Relaxed structures from a DFT study of the Ta-terminated rock-salt TaN(111) / CsCl-type NiAl(110) junction

They can include metastable forms and reference structures, such as a clean host or a free molecule. Learned potentials proposed many of the starting structures, and made any amorphous part.

The stack (40 Al, 44 N, 40 Ni and 44 Ta atoms), relaxed in r2SCAN under constraints:
168
Lattice="8.1626 0 0 0.2938 11.3244 0 0 0 33" pbc="T T F"
N 1.582 0.407 6.5
N 6.803 1.437 6.5
N 3.861 2.466 6.5
N 0.92 3.496 6.5
N 6.141 4.525 6.5
N 3.199 5.555 6.5
N 0.258 6.584 6.5
N 5.479 7.614 6.5
N 2.537 8.643 6.5
N 7.758 9.673 6.5
N 4.817 10.702 6.5
Ta 3.342 0.742 7.765
Ta 0.4 1.772 7.765
Ta 5.621 2.801 7.765
Ta 2.68 3.831 7.765
Ta 7.901 4.86 7.765
Ta 4.959 5.89 7.765
Ta 2.018 6.919 7.765
Ta 7.239 7.949 7.765
Ta 4.297 8.978 7.765
Ta 1.356 10.008 7.765
Ta 6.577 11.037 7.765
N 8.044 0.048 9.03
N 5.102 1.077 9.03
N 2.16 2.107 9.03
N 7.382 3.136 9.03
N 4.44 4.166 9.03
N 1.499 5.195 9.03
N 6.72 6.225 9.03
N 3.778 7.254 9.03
N 0.837 8.284 9.03
N 6.058 9.313 9.03
N 3.116 10.343 9.03
Ta 6.983 1.427 10.34
Ta 0.947 3.416 10.314
Ta 0.455 6.584 10.325
Ta 2.612 8.501 10.345
Ta 1.51 0.531 10.415
Ta 6.136 4.384 10.395
Ta 3.091 5.701 10.351
Ta 5.403 7.721 10.397
Ta 7.677 9.74 10.392
Ta 5.013 10.648 10.362
Ta 3.881 2.536 10.453
N 1.442 9.993 11.445
N 4.965 5.863 11.502
N 7.296 7.832 11.537
N 3.444 0.688 11.558
N 7.937 4.87 11.633
N 5.753 2.654 11.674
N 2.593 3.98 11.698
N 4.214 9.177 11.709
N 0.347 1.919 11.829
N 1.977 6.951 11.83
N 6.574 11.229 11.792
Ta 4.49 4.139 12.761
Ta 3.888 7.325 12.776
Ta 6.141 9.328 12.769
Ta 0.005 0.043 12.897
Ta 2.236 2.102 12.853
Ta 6.627 6.209 12.876
Ta 0.735 8.521 12.853
Ta 2.952 10.52 12.944
Ta 5.005 1.2 13.075
Ta 7.311 3.295 13.084
Ta 1.373 5.239 13.106
N 3.266 5.649 14.041
N 2.603 8.682 14.008
N 0.246 6.761 14.098
N 5.489 7.689 14.135
N 4.867 10.672 14.055
N 6.885 1.415 14.186
N 0.958 3.364 14.217
N 7.757 9.757 14.231
N 1.514 0.61 14.33
N 3.712 2.71 14.267
N 5.973 4.69 14.271
Ta 3.407 0.822 15.335
Ta 5.562 2.88 15.317
Ta 7.83 4.989 15.342
Ta 2.535 4.128 15.428
Ta 1.993 7.108 15.364
Ta 7.181 7.953 15.392
Ta 4.282 9.078 15.391
Ta 1.41 10.066 15.433
Ta 4.819 6.043 15.484
Ta 6.535 11.021 15.475
Ta 0.289 1.844 15.687
Ni 4.638 1.762 17.535
Ni 4.701 4.395 17.476
Ni 0.802 4.669 17.649
Al 6.727 6.139 17.64
Ni 0.628 7.54 17.554
Ni 4.825 7.733 17.557
Ni 4.763 10.508 17.574
Al 6.867 3.335 17.701
Al 2.855 6.043 17.698
Al 2.683 8.942 17.691
Ni 0.608 10.461 17.736
Al 2.38 0.396 17.779
Al 2.635 3.083 17.844
Al 6.77 9.132 17.76
Al 6.672 0.633 17.906
Ni 0.562 1.892 18.151
Al 4.581 0.473 19.745
Al 4.686 3.277 19.704
Ni 2.698 4.727 19.748
Ni 6.75 4.743 19.713
Al 0.676 6.143 19.682
Al 4.763 6.131 19.662
Ni 2.742 7.535 19.719
Ni 6.824 7.537 19.698
Al 0.725 8.944 19.723
Al 4.806 8.97 19.711
Ni 2.82 10.34 19.78
Ni 6.897 10.383 19.827
Al 0.503 0.398 19.918
Ni 2.555 1.837 19.873
Ni 6.695 1.948 19.876
Al 0.613 3.402 19.882
Al 2.572 0.439 21.837
Al 6.635 0.472 21.838
Ni 4.63 1.895 21.764
Al 2.649 3.318 21.819
Al 6.71 3.343 21.825
Ni 4.704 4.74 21.761
Ni 0.65 4.773 21.84
Al 2.721 6.144 21.782
Al 6.787 6.136 21.77
Ni 0.703 7.531 21.774
Ni 4.793 7.538 21.795
Al 2.792 8.942 21.788
Al 6.864 8.935 21.796
Ni 0.776 10.32 21.85
Ni 4.887 10.354 21.782
Ni 0.557 1.904 21.852
Al 0.529 0.47 23.834
Al 4.61 0.47 23.834
Ni 2.606 1.886 23.834
Ni 6.687 1.886 23.834
Al 0.602 3.301 23.834
Al 4.683 3.301 23.834
Ni 2.679 4.717 23.834
Ni 6.761 4.717 23.834
Al 0.676 6.133 23.834
Al 4.757 6.133 23.834
Ni 2.753 7.548 23.834
Ni 6.834 7.548 23.834
Al 0.749 8.964 23.834
Al 4.83 8.964 23.834
Ni 2.826 10.379 23.834
Ni 6.908 10.379 23.834
Al 2.569 0.47 25.866
Al 6.651 0.47 25.866
Ni 0.565 1.886 25.866
Ni 4.647 1.886 25.866
Al 2.643 3.301 25.866
Al 6.724 3.301 25.866
Ni 0.639 4.717 25.866
Ni 4.72 4.717 25.866
Al 2.716 6.133 25.866
Al 6.797 6.133 25.866
Ni 0.712 7.548 25.866
Ni 4.794 7.548 25.866
Al 2.79 8.964 25.866
Al 6.871 8.964 25.866
Ni 0.786 10.379 25.866
Ni 4.867 10.379 25.866

The stack (40 Al, 44 N, 40 Ni and 44 Ta atoms), relaxed in r2SCAN under constraints:
168
Lattice="8.1626 0 0 0.2938 11.3244 0 0 0 33" pbc="T T F"
N 1.582 0.407 6.5
N 6.803 1.437 6.5
N 3.861 2.466 6.5
N 0.92 3.496 6.5
N 6.141 4.525 6.5
N 3.199 5.555 6.5
N 0.258 6.584 6.5
N 5.479 7.614 6.5
N 2.537 8.643 6.5
N 7.758 9.673 6.5
N 4.817 10.702 6.5
Ta 3.342 0.742 7.765
Ta 0.4 1.772 7.765
Ta 5.621 2.801 7.765
Ta 2.68 3.831 7.765
Ta 7.901 4.86 7.765
Ta 4.959 5.89 7.765
Ta 2.018 6.919 7.765
Ta 7.239 7.949 7.765
Ta 4.297 8.978 7.765
Ta 1.356 10.008 7.765
Ta 6.577 11.037 7.765
N 8.044 0.048 9.03
N 5.102 1.077 9.03
N 2.16 2.107 9.03
N 7.382 3.136 9.03
N 4.44 4.166 9.03
N 1.499 5.195 9.03
N 6.72 6.225 9.03
N 3.778 7.254 9.03
N 0.837 8.284 9.03
N 6.058 9.313 9.03
N 3.116 10.343 9.03
Ta 6.891 1.305 10.345
Ta 3.382 5.546 10.341
Ta 5.502 7.547 10.313
Ta 5.011 10.695 10.323
Ta 1.499 0.516 10.397
Ta 3.778 2.542 10.394
Ta 1.111 3.441 10.361
Ta 6.064 4.648 10.417
Ta 2.536 8.504 10.388
Ta 7.645 9.822 10.353
Ta 0.276 6.659 10.457
N 3.397 0.634 11.52
N 5.709 2.786 11.453
N 1.361 9.981 11.498
N 7.999 4.807 11.556
N 4.326 8.998 11.642
N 0.326 1.976 11.722
N 2.153 6.78 11.673
N 7.148 8.104 11.699
N 2.671 4.026 11.793
N 4.908 6.046 11.828
N 6.532 11.081 11.828
Ta 8.152 0.121 12.778
Ta 2.256 2.128 12.782
Ta 0.881 8.261 12.759
Ta 4.985 1.316 12.853
Ta 4.562 4.172 12.894
Ta 6.797 6.229 12.852
Ta 3.013 10.357 12.877
Ta 7.22 3.318 12.952
Ta 1.398 5.328 13.07
Ta 3.709 7.421 13.089
Ta 5.933 9.366 13.106
N 6.861 1.482 14.008
N 7.824 9.774 14.043
N 1.583 0.499 14.144
N 0.973 3.474 14.055
N 4.804 10.885 14.102
N 3.864 2.568 14.24
N 3.281 5.54 14.185
N 5.52 7.49 14.217
N 6.072 4.737 14.329
N 8.269 6.838 14.271
N 2.368 8.822 14.261
Ta 7.966 4.949 15.333
Ta 1.959 7.011 15.315
Ta 4.226 9.112 15.338
Ta 3.282 0.757 15.39
Ta 0.38 1.884 15.391
Ta 5.674 2.871 15.437
Ta 7.094 8.256 15.429
Ta 6.551 11.236 15.367
Ta 2.634 3.83 15.477
Ta 1.217 10.171 15.482
Ta 4.847 5.969 15.686
Ni 1.035 5.893 17.533
Ni 1.102 8.526 17.474
Ni 4.896 0.353 17.555
Ni 0.932 0.541 17.556
Ni 0.871 3.315 17.575
Ni 5.363 8.802 17.647
Al 3.127 10.27 17.637
Al 6.952 1.749 17.693
Ni 4.879 3.27 17.741
Al 3.267 7.466 17.7
Al 7.418 10.175 17.699
Al 2.878 1.94 17.76
Al 6.944 4.53 17.78
Al 3.072 4.766 17.907
Al 7.198 7.219 17.851
Ni 5.125 6.025 18.149
Ni 2.929 0.344 19.696
Ni 7.01 0.343 19.721
Al 0.911 1.778 19.711
Al 4.993 1.752 19.725
Al 0.98 4.605 19.746
Al 1.086 7.41 19.705
Ni 3.149 8.875 19.712
Al 1.163 10.264 19.662
Al 5.237 10.276 19.682
Ni 7.087 3.148 19.78
Ni 3.002 3.192 19.826
Ni 7.259 8.862 19.751
Al 5.064 4.533 19.919
Ni 7.117 5.97 19.875
Ni 3.095 6.081 19.877
Al 5.175 7.534 19.882
Ni 0.897 0.346 21.796
Ni 4.969 0.339 21.775
Al 2.967 1.743 21.795
Al 7.057 1.75 21.789
Ni 0.99 3.162 21.782
Al 3.032 4.605 21.838
Al 7.132 4.572 21.838
Ni 1.027 6.028 21.765
Al 3.107 7.475 21.826
Al 7.208 7.451 21.82
Ni 1.101 8.873 21.762
Ni 5.21 8.906 21.84
Al 3.184 10.269 21.769
Al 7.281 10.277 21.783
Ni 5.042 3.129 21.851
Ni 5.116 6.037 21.853
Ni 2.934 0.356 23.834
Ni 7.016 0.356 23.834
Al 0.931 1.772 23.834
Al 5.012 1.772 23.834
Ni 3.008 3.187 23.834
Ni 7.089 3.187 23.834
Al 1.004 4.603 23.834
Al 5.085 4.603 23.834
Ni 3.081 6.019 23.834
Ni 7.163 6.019 23.834
Al 1.077 7.434 23.834
Al 5.159 7.434 23.834
Ni 3.155 8.85 23.834
Ni 7.236 8.85 23.834
Al 1.151 10.265 23.834
Al 5.232 10.265 23.834
Ni 0.894 0.356 25.867
Ni 4.975 0.356 25.867
Al 2.971 1.772 25.867
Al 7.053 1.772 25.867
Ni 0.967 3.187 25.867
Ni 5.049 3.187 25.867
Al 3.045 4.603 25.867
Al 7.126 4.603 25.867
Ni 1.041 6.019 25.867
Ni 5.122 6.019 25.867
Al 3.118 7.434 25.867
Al 7.199 7.434 25.867
Ni 1.114 8.85 25.867
Ni 5.195 8.85 25.867
Al 3.192 10.265 25.867
Al 7.273 10.265 25.867

The stack (40 Al, 44 N, 40 Ni and 44 Ta atoms), relaxed in r2SCAN under constraints:
168
Lattice="8.1626 0 0 0.2938 11.3244 0 0 0 33" pbc="T T F"
N 1.582 0.407 6.5
N 6.803 1.437 6.5
N 3.861 2.466 6.5
N 0.92 3.496 6.5
N 6.141 4.525 6.5
N 3.199 5.555 6.5
N 0.258 6.584 6.5
N 5.479 7.614 6.5
N 2.537 8.643 6.5
N 7.758 9.673 6.5
N 4.817 10.702 6.5
Ta 3.342 0.742 7.765
Ta 0.4 1.772 7.765
Ta 5.621 2.801 7.765
Ta 2.68 3.831 7.765
Ta 7.901 4.86 7.765
Ta 4.959 5.89 7.765
Ta 2.018 6.919 7.765
Ta 7.239 7.949 7.765
Ta 4.297 8.978 7.765
Ta 1.356 10.008 7.765
Ta 6.577 11.037 7.765
N 8.044 0.048 9.03
N 5.102 1.077 9.03
N 2.16 2.107 9.03
N 7.382 3.136 9.03
N 4.44 4.166 9.03
N 1.499 5.195 9.03
N 6.72 6.225 9.03
N 3.778 7.254 9.03
N 0.837 8.284 9.03
N 6.058 9.313 9.03
N 3.116 10.343 9.03
Ta 1.672 0.33 10.34
Ta 3.986 2.366 10.33
Ta 6.291 4.45 10.345
Ta 0.423 6.538 10.342
Ta 2.68 8.602 10.342
Ta 6.694 1.578 10.364
Ta 0.819 3.593 10.399
Ta 3.109 5.7 10.402
Ta 5.374 7.712 10.441
Ta 4.699 10.87 10.366
Ta 7.748 9.774 10.505
N 2.743 3.799 11.395
N 5.04 5.855 11.521
N 0.412 1.731 11.55
N 7.322 7.904 11.553
N 1.488 9.95 11.657
N 6.428 11.205 11.692
N 3.279 0.85 11.798
N 5.539 2.87 11.788
N 7.853 5.098 11.761
N 1.967 7.105 11.813
N 4.249 9.2 11.758
Ta 8.01 0.01 12.769
Ta 7.439 3.243 12.767
Ta 3.878 7.335 12.848
Ta 6.121 9.347 12.844
Ta 2.029 2.375 12.887
Ta 4.24 4.366 12.852
Ta 1.593 5.209 12.853
Ta 6.575 6.427 12.989
Ta 0.726 8.457 13.044
Ta 4.988 1.146 13.121
Ta 3.029 10.495 13.135
N 6.146 4.602 14.016
N 6.857 1.577 14.067
N 3.844 2.637 14.139
N 0.315 6.6 14.068
N 1.433 0.66 14.15
N 0.831 3.64 14.211
N 3.219 5.709 14.241
N 2.613 8.625 14.182
N 4.851 10.596 14.23
N 5.393 7.841 14.316
N 7.575 9.941 14.304
Ta 3.262 0.878 15.339
Ta 7.286 8.068 15.323
Ta 1.292 10.125 15.305
Ta 6.133 0.047 15.445
Ta 5.584 3.041 15.396
Ta 2.613 3.875 15.39
Ta 7.855 5.008 15.407
Ta 0.268 1.942 15.479
Ta 4.991 5.996 15.45
Ta 1.96 6.962 15.484
Ta 4.182 9.069 15.685
Ni 0.151 0.328 17.471
Ni 0.358 9.024 17.53
Al 2.183 2.071 17.635
Ni 4.24 3.489 17.58
Ni 0.269 3.659 17.561
Ni 0.215 6.441 17.588
Ni 4.395 0.608 17.659
Al 6.465 1.973 17.712
Al 6.29 4.88 17.708
Al 2.599 10.593 17.701
Al 2.223 5.061 17.761
Ni 4.215 6.411 17.759
Al 6.285 7.666 17.777
Al 2.401 7.9 17.914
Al 6.538 10.37 17.88
Ni 4.464 9.162 18.144
Ni 2.198 0.678 19.717
Al 0.212 2.069 19.668
Al 4.282 2.082 19.692
Ni 2.27 3.472 19.698
Ni 6.35 3.472 19.731
Al 0.251 4.907 19.714
Al 4.33 4.886 19.735
Al 0.428 10.541 19.711
Ni 6.303 0.674 19.772
Ni 2.338 6.324 19.828
Ni 6.424 6.282 19.785
Al 0.319 7.738 19.751
Al 4.403 7.671 19.923
Ni 6.46 9.097 19.878
Ni 2.44 9.214 19.886
Al 4.515 10.661 19.891
Ni 0.146 0.679 21.767
Ni 4.254 0.712 21.848
Al 2.228 2.076 21.775
Al 6.326 2.086 21.795
Ni 0.236 3.478 21.8
Ni 4.306 3.471 21.784
Al 2.304 4.875 21.8
Al 6.396 4.883 21.795
Ni 0.328 6.293 21.786
Al 2.37 7.735 21.844
Al 6.47 7.702 21.845
Ni 0.366 9.158 21.772
Al 2.445 10.607 21.834
Al 6.547 10.58 21.828
Ni 4.379 6.26 21.855
Ni 4.455 9.167 21.862
Ni 2.196 0.656 23.841
Ni 6.277 0.656 23.841
Al 0.192 2.071 23.841
Al 4.273 2.071 23.841
Ni 2.269 3.487 23.841
Ni 6.351 3.487 23.841
Al 0.266 4.903 23.841
Al 4.347 4.903 23.841
Ni 2.343 6.318 23.841
Ni 6.424 6.318 23.841
Al 0.339 7.734 23.841
Al 4.42 7.734 23.841
Ni 2.416 9.149 23.841
Ni 6.498 9.149 23.841
Al 0.412 10.565 23.841
Al 4.494 10.565 23.841
Ni 0.155 0.656 25.873
Ni 4.237 0.656 25.873
Al 2.233 2.071 25.873
Al 6.314 2.071 25.873
Ni 0.229 3.487 25.873
Ni 4.31 3.487 25.873
Al 2.306 4.903 25.873
Al 6.388 4.903 25.873
Ni 0.302 6.318 25.873
Ni 4.384 6.318 25.873
Al 2.38 7.734 25.873
Al 6.461 7.734 25.873
Ni 0.376 9.149 25.873
Ni 4.457 9.149 25.873
Al 2.453 10.565 25.873
Al 6.534 10.565 25.873

The stack (39 Al, 44 N, 39 Ni and 44 Ta atoms), relaxed in r2SCAN under constraints:
166
Lattice="8.1626 0 0 0.2938 11.3244 0 0 0 33" pbc="T T F"
N 1.582 0.407 6.5
N 6.803 1.437 6.5
N 3.861 2.466 6.5
N 0.92 3.496 6.5
N 6.141 4.525 6.5
N 3.199 5.555 6.5
N 0.258 6.584 6.5
N 5.479 7.614 6.5
N 2.537 8.643 6.5
N 7.758 9.673 6.5
N 4.817 10.702 6.5
Ta 3.342 0.742 7.765
Ta 0.4 1.772 7.765
Ta 5.621 2.801 7.765
Ta 2.68 3.831 7.765
Ta 7.901 4.86 7.765
Ta 4.959 5.89 7.765
Ta 2.018 6.919 7.765
Ta 7.239 7.949 7.765
Ta 4.297 8.978 7.765
Ta 1.356 10.008 7.765
Ta 6.577 11.037 7.765
N 8.044 0.048 9.03
N 5.102 1.077 9.03
N 2.16 2.107 9.03
N 7.382 3.136 9.03
N 4.44 4.166 9.03
N 1.499 5.195 9.03
N 6.72 6.225 9.03
N 3.778 7.254 9.03
N 0.837 8.284 9.03
N 6.058 9.313 9.03
N 3.116 10.343 9.03
Ta 3.875 2.403 10.321
Ta 3.411 5.581 10.328
Ta 5.513 7.422 10.348
Ta 7.929 9.643 10.324
Ta 1.517 0.532 10.36
Ta 6.827 1.352 10.368
Ta 1.026 3.309 10.407
Ta 6.05 4.627 10.362
Ta 0.281 6.669 10.397
Ta 2.471 8.627 10.393
Ta 4.877 10.843 10.45
N 7.96 4.794 11.369
N 4.382 8.934 11.486
N 2.766 3.878 11.603
N 2.14 6.758 11.648
N 3.211 0.789 11.72
N 5.627 2.864 11.682
N 7.146 8.067 11.666
N 1.364 10.16 11.74
N 6.748 10.948 11.67
N 0.332 1.732 11.799
N 4.938 5.859 11.856
Ta 0.891 8.25 12.687
Ta 5.093 0.991 12.764
Ta 6.876 6.166 12.782
Ta 7.42 3.294 12.891
Ta 1.374 5.096 12.866
Ta 3.236 10.267 12.865
Ta 2.114 2.264 12.958
Ta 3.771 7.394 12.972
Ta 5.95 9.427 12.964
Ta 4.334 4.131 13.112
Ta 7.995 0.11 13.174
N 5.66 7.583 14.007
N 1.68 0.389 14.15
N 6.712 1.591 14.141
N 3.176 5.576 14.132
N 0.3 6.666 14.124
N 7.82 9.565 14.064
N 6.118 4.567 14.18
N 2.475 8.686 14.168
N 3.891 2.333 14.264
N 4.722 10.917 14.273
N 1.049 3.456 14.36
Ta 7.927 4.851 15.29
Ta 2.032 6.913 15.339
Ta 4.311 9.065 15.32
Ta 6.596 11.057 15.332
Ta 4.987 6.037 15.353
Ta 7.216 8.019 15.44
Ta 1.33 9.941 15.404
Ta 0.374 1.708 15.453
Ta 5.674 2.835 15.538
Ta 2.838 3.886 15.602
Ta 3.226 0.812 15.665
Ni 7.145 6.287 17.398
Ni 6.818 1.149 17.508
Ni 7.369 3.628 17.502
Ni 3.29 6.58 17.522
Ni 3.109 9.512 17.513
Ni 7.365 9.73 17.483
Ni 4.312 2.181 17.592
Al 1.223 5.204 17.616
Al 5.353 7.989 17.605
Al 1.029 8.084 17.595
Al 1.601 2.484 17.711
Al 5.07 4.727 17.666
Al 5.164 10.965 17.666
Al 1.164 11.208 17.714
Al 7.281 8.039 19.548
Al 7.164 2.384 19.619
Al 3.15 5.19 19.645
Al 7.241 5.178 19.578
Ni 5.2 6.535 19.552
Ni 1.154 6.619 19.602
Al 3.213 8.049 19.569
Ni 1.208 9.521 19.585
Ni 5.26 9.475 19.586
Al 3.271 10.922 19.625
Al 7.343 10.917 19.617
Ni 5.096 1.008 19.712
Ni 1.073 3.78 19.701
Ni 1.012 1.05 19.767
Al 3.141 2.401 19.773
Ni 5.189 3.745 19.774
Ni 7.264 6.65 21.639
Al 5.266 8.045 21.621
Al 1.178 8.056 21.632
Ni 3.049 0.942 21.71
Ni 7.136 0.97 21.663
Al 1.045 2.412 21.734
Al 5.124 2.378 21.74
Ni 3.106 3.845 21.715
Ni 7.193 3.82 21.654
Al 1.103 5.244 21.673
Al 5.196 5.237 21.678
Ni 3.193 6.66 21.672
Ni 3.253 9.446 21.656
Ni 7.347 9.452 21.653
Al 1.253 10.869 21.682
Al 5.342 10.865 21.663
Ni 1.002 0.98 23.704
Ni 5.083 0.98 23.704
Al 3.079 2.396 23.704
Al 7.161 2.396 23.704
Ni 1.075 3.812 23.704
Ni 5.157 3.812 23.704
Al 3.153 5.227 23.704
Al 7.234 5.227 23.704
Ni 1.149 6.643 23.704
Ni 5.23 6.643 23.704
Al 3.226 8.058 23.704
Al 7.307 8.058 23.704
Ni 1.222 9.474 23.704
Ni 5.304 9.474 23.704
Al 3.3 10.889 23.704
Al 7.381 10.889 23.704
Ni 3.043 0.98 25.737
Ni 7.124 0.98 25.737
Al 1.039 2.396 25.737
Al 5.12 2.396 25.737
Ni 3.116 3.812 25.737
Ni 7.197 3.812 25.737
Al 1.112 5.227 25.737
Al 5.193 5.227 25.737
Ni 3.189 6.643 25.737
Ni 7.271 6.643 25.737
Al 1.185 8.058 25.737
Al 5.267 8.058 25.737
Ni 3.263 9.474 25.737
Ni 7.344 9.474 25.737
Al 1.259 10.889 25.737
Al 5.34 10.889 25.737

One of the parted halves (44 N and 44 Ta atoms), relaxed in r2SCAN with the first 33 atoms held:
88
Lattice="8.1626 0 0 0.2938 11.3244 0 0 0 33" pbc="T T F"
N 1.582 0.407 6.5
N 6.803 1.437 6.5
N 3.861 2.466 6.5
N 0.92 3.496 6.5
N 6.141 4.525 6.5
N 3.199 5.555 6.5
N 0.258 6.584 6.5
N 5.479 7.614 6.5
N 2.537 8.643 6.5
N 7.758 9.673 6.5
N 4.817 10.702 6.5
Ta 3.342 0.742 7.765
Ta 0.4 1.772 7.765
Ta 5.621 2.801 7.765
Ta 2.68 3.831 7.765
Ta 7.901 4.86 7.765
Ta 4.959 5.89 7.765
Ta 2.018 6.919 7.765
Ta 7.239 7.949 7.765
Ta 4.297 8.978 7.765
Ta 1.356 10.008 7.765
Ta 6.577 11.037 7.765
N 8.044 0.048 9.03
N 5.102 1.077 9.03
N 2.16 2.107 9.03
N 7.382 3.136 9.03
N 4.44 4.166 9.03
N 1.499 5.195 9.03
N 6.72 6.225 9.03
N 3.778 7.254 9.03
N 0.837 8.284 9.03
N 6.058 9.313 9.03
N 3.116 10.343 9.03
Ta 6.793 1.33 10.318
Ta 3.873 2.344 10.343
Ta 6.319 4.524 10.322
Ta 0.366 6.461 10.339
Ta 4.979 10.737 10.328
Ta 0.822 3.655 10.359
Ta 3.123 5.656 10.352
Ta 5.439 7.617 10.387
Ta 2.694 8.518 10.372
Ta 7.715 9.802 10.392
Ta 1.625 0.473 10.454
N 7.363 7.962 11.473
N 4.962 5.72 11.572
N 1.477 9.901 11.569
N 3.485 0.603 11.694
N 0.271 1.94 11.653
N 5.641 2.816 11.666
N 2.676 3.89 11.656
N 4.326 9.145 11.718
N 7.885 4.916 11.83
N 1.962 6.937 11.795
N 6.515 11.118 11.812
Ta 8.135 0.049 12.749
Ta 2.156 2.029 12.688
Ta 3.915 7.29 12.742
Ta 6.603 6.451 12.853
Ta 6.167 9.248 12.923
Ta 4.431 4.098 13.022
Ta 0.754 8.385 12.993
Ta 5.055 1.189 13.111
Ta 7.268 3.212 13.113
Ta 1.463 5.225 13.105
Ta 3.044 10.397 13.08
N 6.956 1.308 14.12
N 1.001 3.388 14.132
N 6.15 4.785 14.146
N 3.292 5.627 14.127
N 0.202 6.596 14.148
N 2.651 8.505 14.073
N 4.936 10.626 14.128
N 1.501 0.58 14.176
N 3.64 2.504 14.221
N 7.725 9.889 14.22
N 5.422 7.665 14.257
Ta 3.286 0.796 15.322
Ta 5.594 2.849 15.278
Ta 7.259 7.993 15.326
Ta 1.33 10.041 15.272
Ta 2.656 3.935 15.416
Ta 7.896 4.864 15.353
Ta 4.913 5.9 15.43
Ta 1.995 6.975 15.362
Ta 4.259 9.023 15.388
Ta 0.352 1.877 15.452
Ta 6.484 11.14 15.457

One of the parted halves (40 Al and 40 Ni atoms), relaxed in r2SCAN with the first 32 atoms held:
80
Lattice="8.1626 0 0 0.2938 11.3244 0 0 0 33" pbc="T T F"
Ni 2.196 0.656 23.841
Ni 6.277 0.656 23.841
Al 0.192 2.071 23.841
Al 4.273 2.071 23.841
Ni 2.269 3.487 23.841
Ni 6.351 3.487 23.841
Al 0.266 4.903 23.841
Al 4.347 4.903 23.841
Ni 2.343 6.318 23.841
Ni 6.424 6.318 23.841
Al 0.339 7.734 23.841
Al 4.42 7.734 23.841
Ni 2.416 9.149 23.841
Ni 6.498 9.149 23.841
Al 0.412 10.565 23.841
Al 4.494 10.565 23.841
Ni 0.155 0.656 25.873
Ni 4.237 0.656 25.873
Al 2.233 2.071 25.873
Al 6.314 2.071 25.873
Ni 0.229 3.487 25.873
Ni 4.31 3.487 25.873
Al 2.306 4.903 25.873
Al 6.388 4.903 25.873
Ni 0.302 6.318 25.873
Ni 4.384 6.318 25.873
Al 2.38 7.734 25.873
Al 6.461 7.734 25.873
Ni 0.376 9.149 25.873
Ni 4.457 9.149 25.873
Al 2.453 10.565 25.873
Al 6.534 10.565 25.873
Al 2.231 2.071 17.676
Al 6.313 2.071 17.677
Al 2.305 4.902 17.676
Al 6.386 4.902 17.676
Al 2.378 7.733 17.677
Al 6.46 7.733 17.676
Al 2.452 10.564 17.676
Al 6.533 10.564 17.676
Ni 0.154 0.655 17.851
Ni 4.235 0.656 17.851
Ni 0.228 3.486 17.851
Ni 4.309 3.487 17.851
Ni 0.301 6.318 17.851
Ni 4.382 6.317 17.851
Ni 0.375 9.149 17.851
Ni 4.456 9.148 17.851
Ni 2.196 0.656 19.8
Ni 6.277 0.655 19.8
Al 0.192 2.071 19.776
Al 4.273 2.071 19.775
Ni 2.269 3.487 19.8
Ni 6.35 3.487 19.8
Al 0.265 4.902 19.775
Al 4.346 4.902 19.775
Ni 2.342 6.317 19.8
Ni 6.424 6.318 19.8
Al 0.339 7.733 19.775
Al 4.42 7.733 19.775
Ni 2.416 9.149 19.8
Ni 6.497 9.149 19.8
Al 0.412 10.564 19.775
Al 4.493 10.564 19.775
Ni 0.156 0.656 21.808
Ni 4.237 0.655 21.808
Al 2.233 2.071 21.816
Al 6.314 2.071 21.816
Ni 0.229 3.487 21.808
Ni 4.31 3.486 21.807
Al 2.306 4.902 21.816
Al 6.388 4.902 21.816
Ni 0.303 6.318 21.808
Ni 4.384 6.318 21.808
Al 2.38 7.733 21.816
Al 6.461 7.734 21.816
Ni 0.376 9.149 21.808
Ni 4.457 9.149 21.808
Al 2.453 10.564 21.816
Al 6.535 10.564 21.816
